Relaxed surfaces of Mg2MoO4 (P4122)

Miller indices refer to the conventional cell with roughly a = 6.0 Å, c = 8.6 Å. A slab's termination, or an adsorbate's site, needn't be the most stable one. Unless it was free, the lattice is the bulk crystal's, which may come from another functional.

A (110) slab with H added as an adsorbate (HMg16Mo8O32, net moment 1 μB), relaxed in r2SCAN+U with the first 15 atoms held:
57
Lattice="8.5256 0 0 0 8.6734 0 0 0 23.1056" pbc="T T F"
Mg 5.632 7.006 6.943
O 3.578 6.769 6.979
O 1.213 8.521 7.006
O 7.332 2.307 7.058
O 5.402 4.266 7.091
O 7.461 6.386 7.116
Mg 0.949 6.569 7.129
Mo 3.104 0.037 7.177
O 5.299 0.207 7.199
O 3.405 1.966 7.2
Mo 5.411 2.307 7.195
Mg 7.449 4.331 7.17
O 0.938 4.573 7.258
Mg 0.007 1.09 8.037
Mg 4.123 5.281 8.2
Mo 1.092 4.319 9.133
O 5.471 6.563 9.115
O 3.272 0.097 9.176
O 5.26 2.143 9.2
O 0.988 6.47 9.186
O 7.449 8.552 9.236
Mg 5.307 0.092 9.278
Mg 3.217 2.145 9.294
O 1.128 2.224 9.271
O 7.549 4.483 9.258
Mo 7.461 6.532 9.252
O 3.049 4.196 9.364
Mg 6.37 3.291 10.334
Mg 2.157 7.621 10.299
O 1.056 4.205 11.305
Mg 5.295 6.507 11.328
O 5.414 8.525 11.256
Mo 7.464 8.639 11.349
O 1.064 0.157 11.431
Mo 1.035 2.177 11.371
Mg 3.193 4.423 11.357
O 3.242 6.457 11.449
O 7.388 6.531 11.351
O 7.518 2.121 11.465
O 3.038 2.266 11.533
O 5.233 4.441 11.456
Mg 4.376 0.95 12.393
Mg 0.008 5.413 12.553
Mo 5.414 4.387 13.448
O 3.23 4.549 13.442
Mo 3.107 6.646 13.443
O 1.018 2.029 13.52
Mg 7.528 2.252 13.493
O 5.135 6.335 13.455
Mg 1.097 8.67 13.454
O 7.534 0.209 13.561
O 4.967 2.432 13.638
O 7.307 4.204 13.614
O 1.176 6.653 13.573
O 3.136 8.601 13.578
Mg 2.868 2.668 13.657
H 6.931 8.236 13.945
